Relaxed point defects in SbRbOF4 (P21/m)

Each is one defect in a periodic cell, named by the atoms that it adds and removes. Nearby atoms may have rearranged, and its site needn't be the most stable one. Unless it was free, the lattice is the bulk crystal's, which may come from another functional.

F in place of one Sb atom (F33O8Rb8Sb7, charge +1, atomic moments summing to 0.9 μB), loosely relaxed in r2SCAN+rVV10:
56
Lattice="-5.6164 -7.2748 5.279 5.6164 -7.2748 -5.279 5.5806 -7.2748 5.3399" pbc="T T T"
F 4.738 -7.685 -3.282
Rb 2.71 -9.073 -2.11
F 6.618 -11.283 -1.562
F 3.984 -11.318 -0.864
F 3.977 -6.86 -0.818
O 5.461 -9.086 -0.569
Sb 5.631 -10.916 0.039
Sb 0.011 -3.76 0.094
O 0.24 -12.763 0.348
F 0.273 -0.96 0.589
O 5.816 -12.739 0.662
F 1.643 -10.545 0.73
F 1.638 -7.761 0.804
O 0.169 -5.523 0.754
F 7.277 -14.993 0.895
F 7.271 -10.512 0.95
F 1.653 -3.222 0.876
F -0.89 -10.595 1.499
F -0.986 -7.773 1.517
F 4.672 -14.934 1.645
F 4.616 -10.542 1.626
F -0.957 -3.223 1.631
F 4.646 -7.661 1.69
Rb 2.838 -12.773 2.069
Rb 8.56 -12.767 2.138
Rb 2.9 -5.482 2.172
Rb 2.646 -16.305 3.067
Rb -2.818 -9.119 3.132
Rb 2.635 -9.105 3.103
F 6.517 -18.543 3.573
F 0.975 -11.327 3.727
F 0.942 -6.895 3.682
F 1.061 -14.129 3.82
F 6.57 -14.018 3.763
F 6.501 -11.175 3.777
F 3.889 -18.566 4.391
F -1.649 -11.349 4.412
F -1.642 -6.839 4.424
O 5.383 -16.311 4.514
F 3.939 -14.036 4.451
F 3.958 -11.208 4.483
O -0.186 -9.101 4.665
F 3.486 -6.815 4.707
O 5.377 -8.996 4.873
Sb 5.563 -18.09 5.159
Sb 5.572 -14.563 5.295
Sb -0.011 -10.918 5.322
Sb 0.007 -7.283 5.31
Sb 0.007 -14.549 5.357
F -3.493 -7.789 5.628
O 0.153 -12.727 6.004
F 1.644 -10.501 6.196
F 1.625 -14.964 6.307
F -1.032 -10.507 6.889
Rb 2.869 -12.747 7.515
F -0.162 -13.489 9.813

F in place of one Sb atom (F33O8Rb8Sb7, charge -1, atomic moments summing to 0.9 μB), loosely relaxed in r2SCAN+rVV10:
56
Lattice="-5.6164 -7.2748 5.279 5.6164 -7.2748 -5.279 5.5806 -7.2748 5.3399" pbc="T T T"
F 4.947 -7.806 -3.783
Rb 2.808 -9.071 -2.223
F 6.601 -11.307 -1.544
F 4.009 -6.87 -0.962
F 3.975 -11.299 -0.838
O 5.477 -9.098 -0.608
Sb 0.031 -10.796 0.043
Sb 5.598 -7.274 0.03
F 0.005 -0.014 -0.001
Sb 5.63 -10.913 0.06
F 2.112 -15.114 0.681
O 5.805 -12.733 0.683
O 0.118 -5.494 0.714
F 1.694 -10.342 0.917
F 1.603 -3.306 0.85
F 7.185 -15.038 0.966
O 0.179 -12.512 0.97
F 7.269 -10.494 0.958
F 1.614 -7.665 0.954
F -1.07 -7.688 1.527
F 4.508 -7.68 1.541
F -1.053 -3.271 1.496
F 4.625 -14.926 1.627
F 4.626 -10.521 1.641
F -0.969 -10.346 1.624
Rb 2.831 -12.779 2.048
Rb 8.642 -12.835 1.992
Rb 2.949 -5.464 2.28
Rb 2.628 -16.359 3.06
Rb -3.063 -8.991 3.344
Rb 2.75 -9.04 3.292
F 6.555 -11.481 3.713
F 0.955 -11.303 3.699
F 0.953 -6.897 3.71
F 6.629 -18.554 3.837
F 1.071 -14.141 3.798
F 6.654 -14.133 3.803
F 3.967 -14.154 4.379
F 3.89 -11.481 4.415
F -1.687 -11.33 4.381
O 5.397 -9.309 4.355
F -1.605 -6.785 4.368
F 3.977 -18.507 4.487
O 5.467 -16.321 4.619
O -0.226 -9.091 4.655
F 3.478 -6.709 4.654
Sb 5.582 -14.543 5.336
Sb 5.551 -11.018 5.289
Sb -0.05 -10.911 5.28
Sb -0.019 -7.274 5.307
O 0.103 -12.725 5.949
F 1.605 -10.525 6.178
F 1.57 -14.953 6.301
F -1.021 -10.515 6.883
Rb 2.776 -12.754 7.559
F 0.645 -14.028 9.128

F in place of one Sb atom (F33O8Rb8Sb7, charge -3, atomic moments summing to 2.8 μB), loosely relaxed in r2SCAN+rVV10:
56
Lattice="-5.6164 -7.2748 5.279 5.6164 -7.2748 -5.279 5.5806 -7.2748 5.3399" pbc="T T T"
F 4.787 -7.838 -3.322
Rb 2.78 -9.1 -2.167
F 6.641 -11.305 -1.515
F 4.014 -11.323 -0.839
F 3.95 -6.866 -0.847
O 5.477 -9.108 -0.591
Sb 5.605 -14.548 0.033
Sb 5.651 -10.915 0.077
Sb 0.043 -10.844 0.096
F 2.061 -15.116 0.68
O 5.851 -12.74 0.677
O 0.07 -5.481 0.66
F 7.196 -15.061 0.95
O 0.207 -12.513 0.892
F 1.727 -10.264 0.937
F 1.596 -3.386 0.901
F 7.263 -10.487 0.999
F 1.599 -7.596 1.016
F -1.102 -7.626 1.54
F -1.096 -3.336 1.501
F 4.654 -14.908 1.647
F 4.61 -10.564 1.638
F -1.044 -10.251 1.605
F 4.551 -7.72 1.553
Rb 8.802 -12.893 1.908
Rb 2.717 -12.801 1.947
Rb 3.043 -5.49 2.367
Rb 2.559 -16.332 2.99
Rb 2.839 -9.038 3.35
Rb -3.189 -8.934 3.415
F 6.624 -11.543 3.741
F 0.972 -11.262 3.7
F 0.94 -6.912 3.699
F 6.649 -18.468 3.818
F 6.672 -14.177 3.807
F 1.026 -14.104 3.776
F 3.97 -14.206 4.328
F -1.682 -11.33 4.343
F 3.87 -11.532 4.371
O 5.375 -9.301 4.426
F -1.604 -6.76 4.398
F 3.967 -18.428 4.452
O 5.492 -16.332 4.684
O -0.257 -9.081 4.664
F 3.54 -6.76 4.653
Sb -0.016 -14.549 5.306
Sb 5.574 -14.545 5.341
Sb 5.534 -10.976 5.251
Sb -0.065 -10.907 5.261
F 5.574 -7.327 5.334
O 0.104 -12.716 5.928
F 1.637 -14.955 6.174
F 1.574 -10.503 6.176
F -1.057 -10.516 6.852
Rb 2.785 -12.719 7.526
F 0.797 -14.02 8.653

O in place of one Rb atom (F32O9Rb7Sb8, charge +1), loosely relaxed in r2SCAN+rVV10:
56
Lattice="-5.6164 -7.2748 5.279 5.6164 -7.2748 -5.279 5.5806 -7.2748 5.3399" pbc="T T T"
F 4.835 -7.719 -3.625
Rb 2.79 -9.123 -2.286
F 6.555 -11.203 -1.609
F 4.02 -6.87 -0.864
F 3.998 -11.216 -0.85
O 5.521 -9.008 -0.624
Sb 0.061 -10.933 0.004
Sb 5.649 -10.898 0.047
Sb 5.561 -14.531 0.082
Sb 0.237 -7.351 0.078
Sb 5.491 -7.332 0.266
O 0.18 -12.746 0.626
O 5.906 -12.707 0.629
O 0.071 -5.534 0.564
F 1.755 -15 0.726
F 1.688 -10.417 0.83
F 7.221 -15.003 0.919
F 7.328 -10.46 0.856
F 1.614 -3.352 0.894
F 1.811 -7.696 1.043
F -1.1 -7.668 1.404
F -1.028 -3.326 1.456
F -0.918 -10.461 1.572
F 4.739 -10.383 1.625
F 4.636 -14.833 1.72
F 4.458 -7.646 1.798
Rb 8.563 -12.737 2.112
Rb 2.837 -5.442 2.405
Rb 2.755 -16.427 2.974
Rb -2.864 -9.1 3.18
F 1.136 -14.011 3.323
O 2.424 -13.349 3.281
Rb 2.657 -9.282 3.269
F 0.739 -11.309 3.638
F 6.585 -18.529 3.72
F 6.675 -11.363 3.724
F 0.901 -6.985 3.712
F 6.694 -14.176 3.789
F 4.028 -11.432 4.282
F 3.093 -13.908 4.401
F -1.666 -6.81 4.438
F 3.97 -18.531 4.471
F -1.771 -11.392 4.574
O 5.448 -9.117 4.644
F 3.903 -6.925 4.581
O 5.444 -16.324 4.655
O -0.335 -9.095 4.778
Sb 5.597 -10.943 5.235
Sb -0.071 -10.924 5.309
Sb -5.561 -7.295 5.257
O 0.264 -12.789 5.884
F 1.654 -10.562 6.061
F 1.591 -14.978 6.293
F -0.91 -10.664 7.003
Rb 2.882 -12.714 7.571
F 0.857 -14.139 8.931

O in place of one Rb atom (F32O9Rb7Sb8, charge -3), loosely relaxed in r2SCAN+rVV10:
56
Lattice="-5.6164 -7.2748 5.279 5.6164 -7.2748 -5.279 5.5806 -7.2748 5.3399" pbc="T T T"
F 4.676 -7.708 -3.702
Rb 2.723 -9.161 -2.081
F 6.737 -11.144 -1.632
F 4.1 -11.409 -0.955
F 3.779 -6.893 -0.725
O 5.387 -9.104 -0.573
Sb 5.715 -10.933 -0.01
Sb 0.056 -7.273 0.049
Sb 5.486 -7.287 0.138
Sb 0.055 -3.644 0.088
O 6.121 -12.754 0.481
O -0.045 -12.738 0.524
F 1.687 -14.952 0.585
F 1.682 -10.542 0.597
O 0.334 -5.457 0.758
F 7.377 -15.06 0.882
F 7.353 -10.445 0.917
F 1.714 -3.121 0.928
F 1.674 -7.812 0.97
F 4.79 -10.662 1.623
F -0.95 -10.483 1.565
F -0.982 -7.685 1.648
F 4.85 -14.87 1.658
F 4.499 -7.809 1.721
F -0.874 -3.205 1.734
Rb 8.552 -12.737 2.232
Rb 2.872 -5.486 2.216
O 2.695 -12.832 2.552
Rb 2.669 -15.804 3.01
Rb 2.664 -9.704 3.026
Rb -2.904 -9.062 3.204
F 6.437 -18.629 3.591
F 1.088 -7.098 3.635
F 6.715 -14.165 3.82
F 0.763 -14.033 3.825
F 0.711 -11.452 3.803
F 6.608 -11.326 3.803
F 3.816 -18.508 4.399
F 3.82 -6.985 4.408
F -1.528 -6.831 4.355
F 4.022 -13.991 4.546
O 5.389 -16.346 4.65
F -1.861 -11.326 4.561
F 3.925 -11.407 4.747
O -0.245 -9.128 4.708
O 5.383 -9.137 4.672
Sb 5.525 -18.19 5.241
Sb 5.53 -7.288 5.25
Sb 0.099 -7.302 5.278
Sb -0.149 -10.941 5.416
O -0.058 -12.746 6.157
F 1.573 -14.963 6.286
F 1.554 -10.534 6.269
F -1.128 -10.42 6.999
Rb 2.882 -12.731 7.398
F 0.811 -14.141 8.87

O in place of one Sb atom (F32O9Rb8Sb7, charge +1), loosely relaxed in r2SCAN+rVV10:
56
Lattice="-5.6164 -7.2748 5.279 5.6164 -7.2748 -5.279 5.5806 -7.2748 5.3399" pbc="T T T"
F 5.006 -7.925 -3.9
Rb 2.735 -9.106 -2.175
F 6.623 -11.392 -1.561
F 4.013 -6.922 -1.035
F 3.964 -11.349 -0.9
O 5.502 -9.158 -0.676
Sb 5.603 -10.967 0.014
Sb 0.066 -10.829 -0.019
Sb 5.588 -7.332 -0.025
Sb 0.106 -7.298 0.067
Sb 0.036 -3.811 0.226
F 1.447 -13.231 0.302
O 5.694 -12.78 0.694
F 1.774 -10.449 0.749
O 0.215 -12.66 0.758
F 1.793 -7.739 0.821
F 7.256 -10.603 0.927
O 0.421 -5.523 0.851
F 1.513 -2.827 0.858
F 7.096 -15.042 1.057
F 4.502 -7.785 1.479
F 4.436 -14.972 1.597
F -0.877 -10.495 1.611
F 4.637 -10.52 1.611
F -0.814 -7.714 1.681
F -0.97 -3.312 1.727
Rb 8.677 -12.895 1.988
Rb 3.054 -12.676 2.418
Rb 3.084 -5.554 2.357
Rb 2.511 -9.175 3.083
Rb -2.896 -9.107 3.055
Rb 2.703 -16.379 3.289
F 6.511 -18.566 3.696
F 1.044 -14.175 3.725
F 0.899 -11.365 3.712
F 6.55 -14.023 3.8
F 0.994 -6.933 3.804
F 6.452 -11.12 3.878
F -1.751 -11.351 4.414
F -1.71 -6.923 4.392
O 5.304 -8.892 4.534
F 3.958 -18.608 4.571
F 3.967 -11.152 4.644
F 3.674 -7.12 4.585
O 5.414 -16.316 4.653
F 4.016 -13.967 4.693
O -0.232 -9.141 4.671
O 5.255 -7.745 4.906
Sb -0.09 -10.967 5.304
Sb -0.09 -7.325 5.336
O 0.057 -12.793 5.938
F 1.611 -15.004 6.176
F 1.572 -10.591 6.19
F -1.079 -10.555 6.895
Rb 2.693 -12.832 7.59
F 0.572 -14.245 8.752

O in place of one Sb atom (F32O9Rb8Sb7, charge +3), loosely relaxed in r2SCAN+rVV10:
56
Lattice="-5.6164 -7.2748 5.279 5.6164 -7.2748 -5.279 5.5806 -7.2748 5.3399" pbc="T T T"
F 4.874 -7.688 -3.798
Rb 2.921 -9.017 -2.141
F 6.596 -11.377 -1.511
F 3.975 -11.307 -0.91
F 3.986 -6.882 -0.728
O 5.49 -9.123 -0.52
O 0.687 -13.132 -0.363
F 2.082 -13.322 -0.302
Sb 5.524 -14.613 0.105
Sb 5.585 -10.971 0.077
Sb 0.015 -7.274 0.055
Sb 5.628 -7.316 0.165
Sb 0.115 -3.858 0.156
F 1.76 -7.893 0.5
F 1.722 -10.729 0.626
O 5.634 -12.79 0.745
F 1.589 -2.816 0.694
O 0.424 -5.545 0.889
F 7.257 -10.63 0.968
F 6.917 -15.053 1.329
F 4.183 -14.969 1.434
F -0.68 -11.001 1.445
F 4.568 -10.549 1.649
F -0.805 -3.133 1.625
F -0.579 -7.881 1.747
F 4.665 -7.723 1.791
Rb 2.973 -5.56 2.233
Rb 8.428 -12.821 2.275
Rb 3.018 -12.732 2.508
Rb 2.391 -9.222 2.932
Rb -2.672 -9.208 3.041
Rb 2.553 -16.399 3.21
F 6.604 -18.307 3.494
F 6.225 -13.891 3.738
F 0.99 -14.183 3.844
F 0.894 -11.405 3.78
F 6.446 -11.049 3.777
F 1.174 -6.941 3.972
F -1.507 -6.902 4.164
F 4.142 -18.922 4.436
F -1.7 -11.38 4.544
O 5.133 -16.259 4.599
F 4.013 -11.199 4.648
O -0.176 -9.15 4.707
O 5.012 -8.783 4.715
F 3.847 -13.955 4.945
F 3.234 -7.236 4.865
Sb 5.642 -17.991 5.077
O 4.814 -7.703 5.167
Sb -0.026 -10.959 5.404
O 0.157 -12.767 6.103
F 1.668 -10.532 6.198
F 1.64 -14.991 6.384
F -1.021 -10.529 6.99
Rb 2.923 -12.705 7.434
F 0.333 -13.511 8.939

O in place of one Sb atom (F32O9Rb8Sb7, charge -1), loosely relaxed in r2SCAN+rVV10:
56
Lattice="-5.6164 -7.2748 5.279 5.6164 -7.2748 -5.279 5.5806 -7.2748 5.3399" pbc="T T T"
F 4.915 -7.656 -3.684
Rb 2.819 -9.083 -2.229
F 6.618 -11.3 -1.526
F 3.991 -6.862 -0.933
F 3.981 -11.3 -0.849
O 5.476 -9.083 -0.603
O -0.023 -14.387 0.04
Sb 5.588 -7.261 0.047
Sb 5.624 -10.899 0.061
F 1.643 -14.838 0.615
O 0.103 -5.488 0.623
O 5.787 -12.728 0.681
O 0.137 -12.737 0.782
F 1.644 -3.335 0.836
F 1.648 -10.525 0.875
F 7.2 -14.998 0.966
F 7.257 -10.491 0.97
F 1.592 -7.705 0.962
F -1.082 -7.709 1.526
F 4.551 -14.928 1.566
F -0.984 -10.517 1.559
F 4.604 -10.517 1.629
F 4.499 -7.673 1.558
F -1.004 -3.323 1.579
Rb 2.816 -12.754 2.101
Rb 8.588 -12.792 2.102
Rb 2.909 -5.471 2.216
Rb 2.543 -16.32 2.946
Rb 2.811 -9.06 3.306
Rb -3.149 -8.987 3.355
F 6.597 -18.571 3.718
F 6.549 -11.468 3.703
F 0.95 -11.301 3.702
F 6.642 -14.213 3.776
F 1.07 -14.122 3.825
F 1.051 -6.877 3.755
F 3.948 -14.223 4.346
F -1.596 -6.802 4.336
F 3.924 -18.565 4.393
F 3.855 -11.46 4.44
F -1.687 -11.298 4.378
O 5.372 -9.186 4.545
O -0.197 -9.075 4.643
O 5.452 -16.393 4.661
F 3.956 -6.814 4.771
Sb 5.578 -18.211 5.298
Sb 5.566 -14.575 5.323
Sb -0.048 -10.899 5.28
Sb 5.536 -10.93 5.27
Sb -0.012 -7.263 5.299
O 0.081 -12.71 5.962
F 1.602 -10.506 6.179
F 1.551 -14.937 6.33
F -1.035 -10.485 6.868
Rb 2.835 -12.739 7.492
F 0.606 -13.986 9.096

O in place of one Sb atom (F32O9Rb8Sb7, charge -3), loosely relaxed in r2SCAN+rVV10:
56
Lattice="-5.6164 -7.2748 5.279 5.6164 -7.2748 -5.279 5.5806 -7.2748 5.3399" pbc="T T T"
F 4.887 -7.766 -3.746
Rb 2.879 -9.101 -2.268
F 6.692 -11.304 -1.514
F 4.073 -11.326 -0.955
F 4.031 -6.876 -0.986
O 5.511 -9.097 -0.627
O 0.001 -14.548 0.002
Sb 5.654 -10.912 0.048
Sb 0.001 -7.273 -0.001
Sb 0.051 -10.783 0.273
F 1.622 -14.947 0.633
O 0.087 -5.479 0.606
O 5.824 -12.739 0.658
F 1.588 -3.363 0.76
F 7.214 -15.023 0.93
F 7.241 -10.482 0.999
F 1.777 -10.136 1.01
F 1.586 -7.542 1.069
O 0.19 -12.324 1.226
F -1.112 -3.337 1.333
F 4.541 -10.56 1.54
F 4.478 -7.704 1.503
F -1.138 -7.524 1.535
F 4.592 -14.924 1.605
F -1.158 -10.064 1.656
Rb 2.722 -12.757 1.948
Rb 8.776 -12.825 1.915
Rb 3.098 -5.498 2.487
Rb 2.486 -16.327 2.852
Rb 2.86 -9.065 3.387
Rb -3.196 -8.996 3.423
F 6.734 -11.757 3.676
F 0.99 -6.9 3.731
F 6.721 -14.298 3.803
F 1.104 -14.119 3.831
F 1.043 -11.262 3.796
F 6.692 -18.487 4.004
O 5.391 -9.495 4.116
F 3.995 -14.281 4.268
F 3.805 -11.686 4.324
F -1.659 -11.342 4.333
F -1.633 -6.8 4.405
F 3.995 -18.462 4.576
O 5.494 -16.344 4.731
O -0.244 -9.084 4.677
F 3.963 -6.876 4.71
Sb 5.53 -11.042 5.065
Sb -0.017 -14.549 5.306
Sb -0.074 -10.912 5.286
Sb -0.018 -7.274 5.307
O 0.071 -12.726 5.962
F 1.549 -14.947 6.323
F 1.507 -10.496 6.291
F -1.113 -10.521 6.847
Rb 2.701 -12.722 7.603
F 0.697 -14.055 9.089

O in place of one Sb atom (F32O9Rb8Sb7, charge +2, atomic moments summing to 0.9 μB), loosely relaxed in r2SCAN+rVV10:
56
Lattice="-5.6164 -7.2748 5.279 5.6164 -7.2748 -5.279 5.5806 -7.2748 5.3399" pbc="T T T"
F 5.759 -7.999 -3.441
Rb 3.022 -8.964 -2.279
F 6.573 -11.347 -1.498
F 3.947 -11.259 -0.871
F 4.023 -6.867 -0.807
O 5.511 -9.093 -0.496
F 1.8 -13.382 -0.235
Sb 5.49 -14.586 0.086
Sb 5.578 -10.941 0.093
Sb 0.104 -3.743 0.066
Sb 5.602 -7.289 0.198
F 1.647 -7.91 0.611
O 5.634 -12.765 0.736
F 1.636 -10.741 0.682
O 0.349 -5.488 0.746
F 1.729 -3.096 0.774
F 7.26 -10.617 0.977
F 6.97 -15.033 1.198
F -0.787 -10.925 1.401
F 4.266 -14.932 1.527
F -0.804 -7.746 1.638
F -0.847 -3.216 1.602
F 4.575 -10.522 1.672
F 4.526 -7.704 1.733
Rb 8.487 -12.864 2.156
Rb 2.856 -5.553 2.253
Rb 2.914 -12.693 2.406
Rb 2.486 -16.351 3.13
Rb -2.703 -9.207 3.065
Rb 2.453 -9.177 3.05
F 6.644 -18.262 3.518
F 6.385 -14.021 3.688
F 6.517 -11.138 3.72
F 0.855 -11.373 3.782
F 0.988 -6.924 3.857
F 1.122 -14.119 4.01
F -1.671 -6.894 4.295
F 4.08 -18.813 4.364
F -1.716 -11.386 4.517
F 4.005 -11.159 4.541
O 5.09 -16.226 4.566
F 3.851 -13.917 4.722
O -0.249 -9.137 4.722
O 5.518 -8.916 4.773
F 3.52 -7.373 4.848
O 5.994 -20.371 4.944
Sb 5.602 -17.946 5.052
Sb 5.56 -14.5 5.324
Sb -0.069 -10.945 5.409
O 5.071 -7.991 5.479
O 0.09 -12.74 6.136
F 1.635 -10.53 6.192
F 1.54 -14.959 6.54
F -1.048 -10.512 7.002
Rb 2.934 -12.703 7.448
F 0.14 -13.47 8.907

O in place of one Sb atom (F32O9Rb8Sb7, charge -2, atomic moments summing to 0.9 μB), loosely relaxed in r2SCAN+rVV10:
56
Lattice="-5.6164 -7.2748 5.279 5.6164 -7.2748 -5.279 5.5806 -7.2748 5.3399" pbc="T T T"
F 4.873 -7.731 -3.751
Rb 2.836 -9.089 -2.254
F 6.627 -11.298 -1.522
F 4.003 -6.867 -0.957
F 3.995 -11.308 -0.873
O 5.476 -9.091 -0.607
Sb 5.588 -7.267 0.034
O 11.173 -14.518 0.054
Sb 5.623 -10.906 0.06
Sb 0.024 -10.84 0.112
F 1.61 -14.937 0.626
O 0.097 -5.496 0.637
O 5.789 -12.733 0.67
F 1.613 -3.363 0.807
F 7.2 -14.997 0.956
O 0.171 -12.498 0.971
F 7.238 -10.489 0.983
F 1.702 -10.279 0.959
F 1.584 -7.625 1.02
F 4.494 -7.676 1.539
F -1.122 -7.622 1.522
F -1.048 -3.336 1.484
F 4.558 -14.923 1.577
F 4.579 -10.535 1.609
F -1.08 -10.248 1.607
Rb 2.74 -12.761 2.003
Rb 8.711 -12.802 1.994
Rb 2.981 -5.47 2.342
Rb 2.526 -16.33 2.909
Rb 2.823 -9.066 3.33
Rb -3.186 -9.002 3.387
F 6.61 -11.623 3.688
F 0.962 -11.288 3.711
F 1.026 -6.886 3.748
F 6.69 -14.238 3.797
F 1.068 -14.13 3.81
F 6.647 -18.514 3.858
F 3.977 -14.234 4.295
F 3.815 -11.584 4.41
F -1.683 -11.314 4.364
O 5.366 -9.357 4.35
F -1.615 -6.81 4.357
F 3.96 -18.499 4.474
O 5.468 -16.355 4.672
O -0.212 -9.078 4.654
F 3.986 -6.861 4.719
Sb 5.524 -11.006 5.191
Sb 5.571 -14.564 5.327
Sb -0.057 -10.903 5.273
Sb -0.02 -7.267 5.301
O 0.084 -12.716 5.948
F 1.58 -10.506 6.191
F 1.552 -14.944 6.312
F -1.051 -10.5 6.859
Rb 2.763 -12.731 7.552
F 0.661 -14.054 9.103

Rb in place of one F atom (F31O8Rb9Sb8, charge +2), loosely relaxed in r2SCAN+rVV10:
56
Lattice="-5.6164 -7.2748 5.279 5.6164 -7.2748 -5.279 5.5806 -7.2748 5.3399" pbc="T T T"
F 4.692 -7.705 -3.591
Rb 2.583 -9.136 -2.311
F 6.555 -10.96 -1.604
F 3.964 -6.717 -1.325
F 3.909 -11.286 -0.954
O 5.062 -8.934 -0.456
Sb 5.503 -10.853 -0.033
Sb 0.158 -7.263 0.036
Sb 0.067 -3.625 0.046
Sb 0.115 -10.912 0.083
Sb 0.126 -14.535 0.167
O 5.831 -12.676 0.521
O 0.278 -5.441 0.684
F 7.31 -14.961 0.751
O 0.265 -12.723 0.783
F 1.811 -14.993 0.927
F 1.787 -10.534 0.938
F 7.044 -10.263 0.935
F 1.824 -7.649 0.954
F 1.676 -3.178 0.978
F 4.499 -10.566 1.572
F -0.857 -7.682 1.606
F -0.987 -3.264 1.6
F 4.801 -14.898 1.726
F -0.814 -10.473 1.701
Rb 8.404 -12.596 1.98
Rb 3.078 -12.747 2.174
Rb 4.942 -8.093 2.308
Rb 2.697 -5.359 2.4
Rb -2.766 -9.087 3.136
Rb 2.969 -16.348 3.232
F 1.089 -14.218 3.195
Rb 2.249 -9.372 3.407
F 0.836 -6.977 3.637
F 6.588 -11.218 3.748
F 6.585 -18.656 3.8
F 6.715 -14.122 3.788
F 0.64 -11.62 3.79
F 4.084 -14.126 4.489
F 4.004 -11.287 4.463
F -1.722 -6.876 4.536
F 4.069 -6.843 4.536
F 3.978 -18.571 4.645
F -1.914 -11.313 4.601
O 5.591 -16.37 4.746
Sb 0.028 -14.407 4.699
O -0.275 -9.164 4.787
O 5.484 -9.052 4.787
Sb -0.03 -7.279 5.31
Sb -0.22 -11.001 5.393
F 1.599 -14.842 5.727
O -0.184 -12.948 5.927
F 1.531 -10.763 6.117
F -0.974 -10.691 7.099
Rb 2.953 -12.798 7.448
F 1.066 -14.142 9.151

Rb in place of one F atom (F31O8Rb9Sb8, charge -2), loosely relaxed in r2SCAN+rVV10:
56
Lattice="-5.6164 -7.2748 5.279 5.6164 -7.2748 -5.279 5.5806 -7.2748 5.3399" pbc="T T T"
F 4.465 -7.464 -3.406
Rb 2.767 -9.06 -2.104
F 6.663 -11.542 -1.702
F 3.911 -11.602 -1.07
O 5.396 -9.265 -0.912
F 3.753 -6.603 -0.916
Sb 5.537 -11.008 -0.248
Sb 0.061 -10.831 0.001
Sb 0.053 -7.249 -0.05
Sb 5.677 -14.513 0.125
Sb 10.904 -14.37 0.117
Sb 5.416 -7.258 0.058
Sb -0.105 -3.651 0.157
O 0.271 -5.473 0.643
O 5.815 -12.695 0.673
F 7.162 -10.546 0.748
O 0.305 -12.487 0.837
F 1.71 -10.256 0.837
F 1.713 -7.659 0.813
F 7.357 -14.871 0.967
F 1.324 -14.937 1.071
F 1.517 -3.128 1.06
F 4.344 -10.671 1.275
F -1.025 -10.3 1.514
F -0.87 -7.621 1.591
F 4.697 -14.88 1.728
F -1.135 -3.554 1.775
Rb 2.921 -5.292 1.906
Rb 2.745 -12.791 2.158
Rb 8.513 -12.526 2.26
Rb 5.829 -9.038 2.552
F 4.118 -7.235 2.93
Rb 2.565 -16.292 3.289
Rb 2.492 -9.187 3.28
Rb -2.454 -9.02 3.293
F 6.624 -18.53 3.739
F 6.561 -14.087 3.674
F 0.819 -11.271 3.744
F 0.824 -14.05 3.767
F 0.982 -6.898 3.758
F 6.646 -11.171 3.926
F 3.999 -18.598 4.438
F 3.966 -14.119 4.448
F 3.961 -11.512 4.407
O 5.432 -16.317 4.619
F -1.621 -6.873 4.566
F -1.707 -11.166 4.679
O -0.086 -9.047 4.771
O 5.008 -9.176 5.046
Sb 0.042 -10.855 5.462
F 1.809 -15.031 6.015
O 0.177 -12.616 6.076
F 1.787 -10.396 6.162
F -0.877 -10.295 7.061
Rb 2.689 -12.885 7.44
F 1.279 -14.341 9.244

Rb in place of one F atom (F31O8Rb9Sb8, charge +1, atomic moments summing to 0.9 μB), loosely relaxed in r2SCAN+rVV10:
56
Lattice="-5.6164 -7.2748 5.279 5.6164 -7.2748 -5.279 5.5806 -7.2748 5.3399" pbc="T T T"
F 4.671 -7.679 -3.606
Rb 2.633 -9.122 -2.239
F 6.587 -11.178 -1.624
F 3.823 -6.706 -1.262
F 3.882 -11.425 -0.962
O 5.13 -9.061 -0.568
Sb 5.497 -10.903 -0.079
Sb 0.134 -7.266 0.036
Sb 0.101 -10.912 0.069
Sb 0.068 -3.628 0.06
Sb 0.124 -14.536 0.16
O 5.804 -12.708 0.57
O 0.283 -5.445 0.683
F 7.297 -14.962 0.798
O 0.268 -12.721 0.761
F 1.813 -15.004 0.9
F 1.767 -10.519 0.929
F 7.067 -10.351 0.907
F 1.793 -7.67 0.948
F 1.667 -3.18 1.003
F 4.499 -10.612 1.56
F -0.863 -7.668 1.62
F -0.998 -3.27 1.604
F 4.737 -14.922 1.691
F -0.837 -10.485 1.682
Rb 8.396 -12.607 2.006
Rb 3.062 -12.752 2.161
Rb 5.031 -8.177 2.273
Rb 2.806 -5.378 2.299
Rb -2.763 -9.082 3.096
F 1.112 -14.196 3.193
Rb 2.853 -16.354 3.322
Rb 2.295 -9.342 3.418
F 0.907 -6.944 3.663
F 6.576 -18.641 3.785
F 6.659 -14.129 3.772
F 0.694 -11.539 3.819
F 6.602 -11.215 3.769
F 4.061 -14.118 4.501
F 4.014 -11.296 4.465
F -1.702 -6.887 4.473
F 4.087 -6.858 4.493
F 3.975 -18.594 4.623
F -1.886 -11.239 4.602
O 5.551 -16.369 4.748
Sb 0 -14.378 4.735
O -0.245 -9.131 4.732
O 5.478 -9.06 4.799
Sb -0.028 -7.279 5.304
Sb -0.189 -10.942 5.436
F 1.63 -14.871 5.849
O -0.129 -12.792 6.033
F 1.568 -10.596 6.151
F -1.007 -10.482 7.098
Rb 2.875 -12.786 7.384
F 1.07 -14.145 9.149
